Relaxed crystal structures

AgPS3 (C2/m), relaxed in PBE:
{"group": "C2/m", "cell": {"a": 10.954, "b": 7.307, "c": 7.782, "beta": 125.18}, "sites": [["Ag", "4g", 0, 0.2489, 0], ["P", "4i", 0.143, 0, 0.7064], ["S", "4i", 0.1649, 0, -0.0169], ["S", "4i", 0.3339, 0, 0.7236], ["S", "4h", 0, 0.2142, 0.5]]}

AgSeS3 (C2), relaxed in PBE:
{"group": "C2", "cell": {"a": 6.083, "b": 7.709, "c": 12.817, "beta": 85.36}, "sites": [["Ag", "4c", 0.2465, 0.321, 0.4919], ["S", "4c", 0.1418, 0.1157, 0.0378], ["Se", "4c", 0.0944, 0.9112, 0.1638], ["S", "4c", 0.0034, 0.05, 0.3107], ["S", "4c", 0.2997, 0.0618, 0.3878]]}

AgS4 (C2), relaxed in PBE:
{"group": "C2", "cell": {"a": 6.104, "b": 7.703, "c": 12.534, "beta": 87.89}, "sites": [["Ag", "4c", 0.2459, 0.321, 0.4928], ["S", "4c", 0.141, 0.1256, 0.0423], ["S", "4c", 0.091, 0.9337, 0.1602], ["S", "4c", 0.0019, 0.0497, 0.3013], ["S", "4c", 0.2972, 0.0633, 0.3867]]}

AgSeS8 (C2), relaxed in PBE:
{"group": "C2", "cell": {"a": 5.994, "b": 8.068, "c": 27.304, "beta": 80.83}, "sites": [["Ag", "4c", 0.2443, 0.179, 0.5035], ["S", "4c", 0.1074, 0.055, 0.0263], ["S", "4c", 0.9961, 0.8748, 0.0786], ["S", "4c", 0.7505, -0.0179, 0.1311], ["S", "4c", 0.9079, 0.0628, 0.1892], ["S", "4c", 0.857, 0.8785, 0.2429], ["S", "4c", 0.5473, 0.9272, 0.2857], ["S", "4c", 0.6079, 0.0814, 0.344], ["S", "4c", 0.6101, 0.9399, 0.4056], ["Se", "4c", 0.2396, 0.9369, 0.4443]]}

AgSe3S6 (C2), relaxed in PBE:
{"group": "C2", "cell": {"a": 5.962, "b": 8.025, "c": 28.036, "beta": 81}, "sites": [["Ag", "4c", 0.2445, 0.179, 0.5035], ["S", "4c", 0.1103, 0.1307, 0.0253], ["S", "4c", 1.0154, 0.9415, 0.0741], ["Se", "4c", 0.7416, 1.0379, 0.1309], ["S", "4c", 0.9192, 0.1054, 0.1928], ["S", "4c", 0.8716, 0.9086, 0.2406], ["Se", "4c", 0.5345, 0.9455, 0.2861], ["S", "4c", 0.611, 0.0941, 0.3499], ["S", "4c", 0.6087, 0.9391, 0.4071], ["Se", "4c", 0.2373, 0.9374, 0.4453]]}

Ag2Se7S11 (P1), relaxed in PBE:
{"group": "P1", "cell": {"a": 5.011, "b": 4.98, "c": 28.224, "alpha": 84.58, "beta": 84.77, "gamma": 106.72}, "sites": [["Ag", "1a", 0.0655, 0.4235, 0.5035], ["Ag", "1a", 0.5769, 0.9339, 0.4966], ["Se", "1a", 1.0038, 0.2898, 0.0259], ["S", "1a", 0.7878, 0.0343, 0.9718], ["S", "1a", 0.1078, 0.9838, 0.0781], ["S", "1a", 0.0844, 0.9552, 0.9243], ["Se", "1a", 0.7337, 0.7909, 0.1324], ["Se", "1a", 0.2452, 0.3219, 0.8667], ["S", "1a", 0.8268, 0.0285, 0.1953], ["S", "1a", 0.9962, 0.1978, 0.8062], ["S", "1a", 0.9731, 0.7824, 0.2433], ["S", "1a", 0.2404, 0.0478, 0.7589], ["Se", "1a", 0.5983, 0.4776, 0.2873], ["Se", "1a", 0.5333, 0.4224, 0.7127], ["S", "1a", 0.5159, 0.7016, 0.3504], ["S", "1a", 0.3028, 0.4867, 0.6495], ["S", "1a", 0.667, 0.5491, 0.4079], ["S", "1a", 0.458, 0.3309, 0.593], ["Se", "1a", 0.2993, 0.1741, 0.4458], ["Se", "1a", 0.8281, 0.7016, 0.5545]]}
